Relaxed structures: Pnma LaRhO3(001) on Fd-3m Si(100)

2 cells of LaRhO3(001) on 6 of Si(100), with [010] along [011]; the film is strained by +0.7% and −2.5% in the plane and +0.9% along its normal. The learned potential PET-MAD placed the film on the substrate, for up to three pairs of terminations. DFT then relaxed up to 6 Å on each side of the interface, with the rest of the substrate held and the rest of the film rigid, and the same atoms of each slab alone.

The interface (12 H, 32 La, 96 O, 32 Rh and 102 Si atoms), relaxed in r2SCAN+rVV10:
274
Lattice="7.6806 0 0 0 11.5209 0 0 0 60.48" pbc="T T F"
H 1.923 1.66 7.337
H 5.763 1.66 7.337
H 1.923 5.5 7.337
H 5.763 5.5 7.337
H 1.923 9.34 7.337
H 5.763 9.34 7.337
H 1.915 3.691 8.487
H 5.755 3.691 8.487
H 1.915 7.531 8.487
H 5.755 7.531 8.487
H 1.915 11.371 8.487
H 5.755 11.371 8.487
Si 1.92 2.223 8.711
Si 5.76 2.223 8.711
Si 1.92 6.063 8.711
Si 5.76 6.063 8.711
Si 1.92 9.904 8.711
Si 5.76 9.904 8.711
Si 3.839 1.896 10.002
Si 7.679 1.896 10.002
Si 3.839 5.736 10.002
Si 7.679 5.736 10.002
Si 3.839 9.576 10.002
Si 7.679 9.576 10.002
Si 0 3.818 11.358
Si 3.841 3.818 11.358
Si 0 7.658 11.358
Si 3.841 7.658 11.358
Si 0 11.498 11.358
Si 3.841 11.498 11.358
Si 1.92 0.002 12.714
Si 5.76 0.002 12.714
Si 1.92 3.842 12.714
Si 5.76 3.842 12.714
Si 1.92 7.683 12.714
Si 5.76 7.683 12.714
Si 1.92 1.92 14.069
Si 5.76 1.92 14.069
Si 1.92 5.76 14.069
Si 5.76 5.76 14.069
Si 1.92 9.601 14.069
Si 5.76 9.601 14.069
Si 0 1.92 15.427
Si 3.84 1.92 15.427
Si 0 5.76 15.427
Si 3.84 5.76 15.427
Si 0 9.601 15.427
Si 3.84 9.601 15.427
Si 0 0 16.785
Si 3.84 0 16.785
Si 0 3.84 16.785
Si 3.84 3.84 16.785
Si 0 7.681 16.785
Si 3.84 7.681 16.785
Si 1.92 0 18.142
Si 5.76 0 18.142
Si 1.92 3.84 18.142
Si 5.76 3.84 18.142
Si 1.92 7.681 18.142
Si 5.76 7.681 18.142
Si 1.92 1.92 19.5
Si 5.76 1.92 19.5
Si 1.92 5.76 19.5
Si 5.76 5.76 19.5
Si 1.92 9.601 19.5
Si 5.76 9.601 19.5
Si 0 1.92 20.858
Si 3.84 1.92 20.858
Si 0 5.76 20.858
Si 3.84 5.76 20.858
Si 0 9.601 20.858
Si 3.84 9.601 20.858
Si 0 0 22.215
Si 3.84 0 22.215
Si 0 3.84 22.215
Si 3.84 3.84 22.215
Si 0 7.681 22.215
Si 3.84 7.681 22.215
Si 1.92 0 23.573
Si 5.76 0 23.573
Si 1.92 3.84 23.573
Si 5.76 3.84 23.573
Si 1.92 7.681 23.573
Si 5.76 7.681 23.573
Si 1.92 1.92 24.931
Si 5.76 1.92 24.931
Si 1.92 5.76 24.931
Si 5.76 5.76 24.931
Si 1.92 9.601 24.931
Si 5.76 9.601 24.931
Si 3.838 9.687 26.228
Si 3.837 1.891 26.319
Si 3.833 5.684 26.262
Si 0.011 5.768 26.305
Si 7.671 9.603 26.291
Si 0.006 1.903 26.363
Si 3.854 7.712 27.387
Si 3.837 3.79 27.708
Si 0.114 3.879 27.707
Si 0.044 7.701 27.661
Si 7.543 11.448 27.734
Si 3.797 11.5 27.734
Si 5.68 7.802 28.8
Si 2.077 7.706 28.859
Si 5.83 3.9 28.983
Si 1.812 11.41 29.037
Si 1.986 3.835 29.242
Si 5.638 11.391 29.232
Si 5.387 5.928 30.076
Si 2.811 5.912 30.168
Si 5.864 1.99 30.303
Si 2.54 9.479 30.321
Si 1.506 1.763 30.442
Si 5.007 9.242 30.538
O 7.502 1.657 30.885
O 6.294 6.327 31.445
O 4.858 2.221 31.621
O 2.191 0.966 31.725
O 2.265 6.417 31.667
O 4.355 8.187 31.838
Rh 2.616 2.815 32.515
Rh 6.749 2.772 32.533
Rh 2.406 8.402 32.479
Rh 6.264 8.388 32.455
La 0.45 5.289 32.769
La 0.471 10.842 32.763
La 4.292 0.165 32.964
La 4.412 5.82 33.06
O 0.497 8.484 33.153
O 0.841 3.021 33.362
O 5.92 10.038 33.671
O 2.707 10.074 33.65
O 3.058 4.236 33.896
O 5.974 4.161 33.855
O 6.015 1.176 34.4
O 2.832 7.094 34.449
O 2.868 1.2 34.536
O 6.03 6.989 34.461
O 0.597 5.545 35.016
O 0.571 11.24 34.974
La 4.474 2.787 35.456
La 4.437 8.549 35.487
Rh 6.312 11.076 35.541
La 0.619 2.109 35.559
Rh 6.347 5.314 35.572
Rh 2.529 5.359 35.557
La 0.576 7.891 35.563
Rh 2.503 11.058 35.571
O 4.436 5.146 36.132
O 4.411 10.862 36.127
O 6.727 3.548 36.639
O 2.153 3.589 36.625
O 2.13 9.29 36.641
O 6.694 9.31 36.638
O 2.137 0.679 37.243
O 6.718 0.687 37.234
O 2.137 6.44 37.243
O 6.718 6.447 37.234
O 4.419 2.248 37.753
O 4.419 8.008 37.753
La 0.58 4.927 38.246
La 0.58 10.688 38.246
Rh 2.495 2.408 38.33
Rh 6.338 2.407 38.329
Rh 2.495 8.169 38.33
Rh 6.338 8.168 38.329
La 4.414 5.647 38.407
La 4.414 11.408 38.407
O 0.576 2.565 38.908
O 0.576 8.326 38.908
O 2.85 4.145 39.412
O 5.954 4.133 39.419
O 2.85 9.905 39.412
O 5.954 9.893 39.419
O 2.854 1.26 40.026
O 5.96 1.253 40.022
O 2.854 7.02 40.026
O 5.96 7.014 40.022
O 0.576 5.439 40.532
O 0.576 11.199 40.532
La 4.415 2.767 41.033
La 4.415 8.528 41.033
Rh 2.497 5.287 41.111
Rh 6.336 5.289 41.11
Rh 2.497 11.047 41.111
Rh 6.336 11.05 41.11
La 0.581 2.045 41.19
La 0.581 7.805 41.19
O 4.418 5.127 41.687
O 4.418 10.888 41.687
O 2.14 3.554 42.196
O 6.722 3.566 42.207
O 2.14 9.315 42.196
O 6.722 9.327 42.207
O 2.137 0.679 42.808
O 6.718 0.687 42.8
O 2.137 6.44 42.808
O 6.718 6.447 42.8
O 4.419 2.248 43.318
O 4.419 8.008 43.318
La 0.58 4.927 43.811
La 0.58 10.688 43.811
Rh 2.495 2.408 43.895
Rh 6.338 2.407 43.894
Rh 2.495 8.169 43.895
Rh 6.338 8.168 43.894
La 4.414 5.647 43.972
La 4.414 11.408 43.972
O 0.576 2.565 44.473
O 0.576 8.326 44.473
O 2.85 4.145 44.977
O 5.954 4.133 44.985
O 2.85 9.905 44.977
O 5.954 9.893 44.985
O 2.854 1.26 45.592
O 5.96 1.253 45.588
O 2.854 7.02 45.592
O 5.96 7.014 45.588
O 0.576 5.439 46.097
O 0.576 11.199 46.097
La 4.415 2.767 46.598
La 4.415 8.528 46.598
Rh 2.497 5.287 46.676
Rh 6.336 5.289 46.675
Rh 2.497 11.047 46.676
Rh 6.336 11.05 46.675
La 0.581 2.045 46.755
La 0.581 7.805 46.755
O 4.418 5.127 47.252
O 4.418 10.888 47.252
O 2.14 3.554 47.761
O 6.722 3.566 47.772
O 2.14 9.315 47.761
O 6.722 9.327 47.772
O 2.123 0.673 48.364
O 6.719 0.672 48.361
O 2.123 6.433 48.364
O 6.719 6.433 48.361
O 4.426 2.253 48.867
O 4.426 8.013 48.867
La 0.582 4.969 49.42
La 0.582 10.729 49.42
Rh 2.503 2.396 49.471
Rh 6.348 2.396 49.471
La 4.424 5.694 49.541
Rh 2.503 8.157 49.471
Rh 6.348 8.156 49.471
La 4.424 11.454 49.541
O 0.585 2.603 50.067
O 0.585 8.363 50.067
O 2.881 4.13 50.434
O 5.963 4.126 50.435
O 2.881 9.89 50.434
O 5.963 9.886 50.435
O 2.854 1.23 51.156
O 5.997 1.231 51.157
O 2.854 6.991 51.156
O 5.997 6.991 51.157
O 0.581 5.486 51.864
O 0.581 11.246 51.864
Rh 2.54 5.121 52.137
Rh 6.308 5.12 52.138
Rh 2.54 10.881 52.137
Rh 6.308 10.88 52.138
La 0.586 2.196 52.344
La 4.427 2.711 52.299
La 0.586 7.957 52.344
La 4.427 8.471 52.299
O 4.424 5.234 52.693
O 4.424 10.994 52.693
O 2.35 3.426 53.155
O 6.501 3.423 53.153
O 2.35 9.187 53.155
O 6.501 9.183 53.153

The strained slab of Pnma LaRhO3(001) alone (32 La, 96 O and 32 Rh atoms), relaxed in r2SCAN+rVV10:
160
Lattice="7.6806 0 0 0 11.5209 0 0 0 34.56" pbc="T T F"
O 2.355 0.463 6.634
O 6.474 0.463 6.632
O 2.312 6.204 6.707
O 6.517 6.204 6.706
O 4.414 2.203 7.071
O 4.414 7.938 7.169
La 0.574 4.941 7.499
La 4.415 5.507 7.522
La 0.574 10.829 7.476
La 4.415 11.263 7.513
Rh 2.547 2.148 7.688
Rh 6.283 2.149 7.685
Rh 2.505 7.907 7.732
Rh 6.324 7.907 7.731
O 0.575 8.375 7.862
O 0.574 2.495 8.048
O 2.846 4.024 8.696
O 5.984 4.024 8.695
O 2.832 9.8 8.693
O 5.998 9.799 8.693
O 2.85 1.201 9.4
O 5.979 1.199 9.397
O 2.872 6.96 9.422
O 5.959 6.961 9.421
O 0.576 5.458 9.764
O 0.576 11.175 9.768
La 4.416 2.756 10.289
La 4.415 8.536 10.288
La 0.575 2.046 10.434
Rh 2.497 5.23 10.362
Rh 6.335 5.231 10.362
La 0.575 7.837 10.379
Rh 2.492 10.991 10.357
Rh 6.339 10.991 10.357
O 4.416 10.866 10.949
O 4.416 5.077 10.958
O 2.109 3.535 11.471
O 6.721 3.536 11.472
O 2.11 9.288 11.464
O 6.72 9.289 11.466
O 2.131 0.648 12.061
O 6.712 0.656 12.052
O 2.131 6.409 12.061
O 6.712 6.416 12.052
O 4.413 2.217 12.571
O 4.413 7.977 12.571
Rh 2.49 2.377 13.148
Rh 6.333 2.376 13.147
La 0.574 4.896 13.064
Rh 2.49 8.138 13.148
Rh 6.333 8.137 13.147
La 0.574 10.657 13.064
La 4.408 5.616 13.225
La 4.408 11.377 13.225
O 0.57 2.534 13.726
O 0.57 8.295 13.726
O 2.844 4.114 14.23
O 5.948 4.102 14.237
O 2.844 9.875 14.23
O 5.948 9.863 14.237
O 2.848 1.229 14.844
O 5.954 1.222 14.84
O 2.848 6.989 14.844
O 5.954 6.983 14.84
O 0.57 5.408 15.35
O 0.57 11.168 15.35
La 4.409 2.736 15.851
Rh 2.491 5.256 15.929
Rh 6.33 5.258 15.927
La 4.409 8.497 15.851
Rh 2.491 11.017 15.929
Rh 6.33 11.019 15.927
La 0.575 2.014 16.008
La 0.575 7.774 16.008
O 4.412 5.096 16.505
O 4.412 10.857 16.505
O 2.134 3.523 17.014
O 6.716 3.535 17.024
O 2.134 9.284 17.014
O 6.716 9.296 17.024
O 2.131 0.648 17.626
O 6.712 0.656 17.618
O 2.131 6.409 17.626
O 6.712 6.416 17.618
O 4.413 2.217 18.136
O 4.413 7.977 18.136
La 0.574 4.896 18.629
La 0.574 10.657 18.629
Rh 2.49 2.377 18.713
Rh 6.333 2.376 18.712
Rh 2.49 8.138 18.713
Rh 6.333 8.137 18.712
La 4.408 5.616 18.79
La 4.408 11.377 18.79
O 0.57 2.534 19.291
O 0.57 8.295 19.291
O 2.844 4.114 19.795
O 5.948 4.102 19.803
O 2.844 9.875 19.795
O 5.948 9.863 19.803
O 2.848 1.229 20.41
O 5.954 1.222 20.406
O 2.848 6.989 20.41
O 5.954 6.983 20.406
O 0.57 5.408 20.915
O 0.57 11.168 20.915
La 4.409 2.736 21.416
La 4.409 8.497 21.416
Rh 2.491 5.256 21.494
Rh 6.33 5.258 21.493
Rh 2.491 11.017 21.494
Rh 6.33 11.019 21.493
La 0.575 2.014 21.573
La 0.575 7.774 21.573
O 4.412 5.096 22.07
O 4.412 10.857 22.07
O 2.134 3.523 22.579
O 6.716 3.535 22.59
O 2.134 9.284 22.579
O 6.716 9.296 22.59
O 2.117 0.642 23.182
O 6.713 0.641 23.179
O 2.117 6.402 23.182
O 6.713 6.402 23.179
O 4.42 2.222 23.685
O 4.42 7.982 23.685
La 0.576 4.938 24.238
La 0.576 10.698 24.238
Rh 2.497 2.366 24.289
Rh 6.342 2.365 24.289
Rh 2.497 8.126 24.289
Rh 6.342 8.126 24.289
La 4.418 5.663 24.359
La 4.418 11.424 24.359
O 0.579 2.572 24.885
O 0.579 8.332 24.885
O 2.875 4.099 25.252
O 5.957 4.095 25.253
O 2.875 9.859 25.252
O 5.957 9.855 25.253
O 2.848 1.199 25.974
O 5.991 1.2 25.975
O 2.848 6.96 25.974
O 5.991 6.96 25.975
O 0.575 5.455 26.682
O 0.575 11.215 26.682
Rh 2.534 5.09 26.955
Rh 6.302 5.089 26.956
Rh 6.302 10.849 26.956
Rh 2.534 10.85 26.955
La 4.421 2.68 27.117
La 4.421 8.44 27.117
La 0.58 2.165 27.162
La 0.58 7.926 27.162
O 4.418 5.203 27.511
O 4.418 10.963 27.511
O 2.344 3.395 27.972
O 6.495 3.392 27.971
O 2.344 9.156 27.972
O 6.495 9.152 27.971
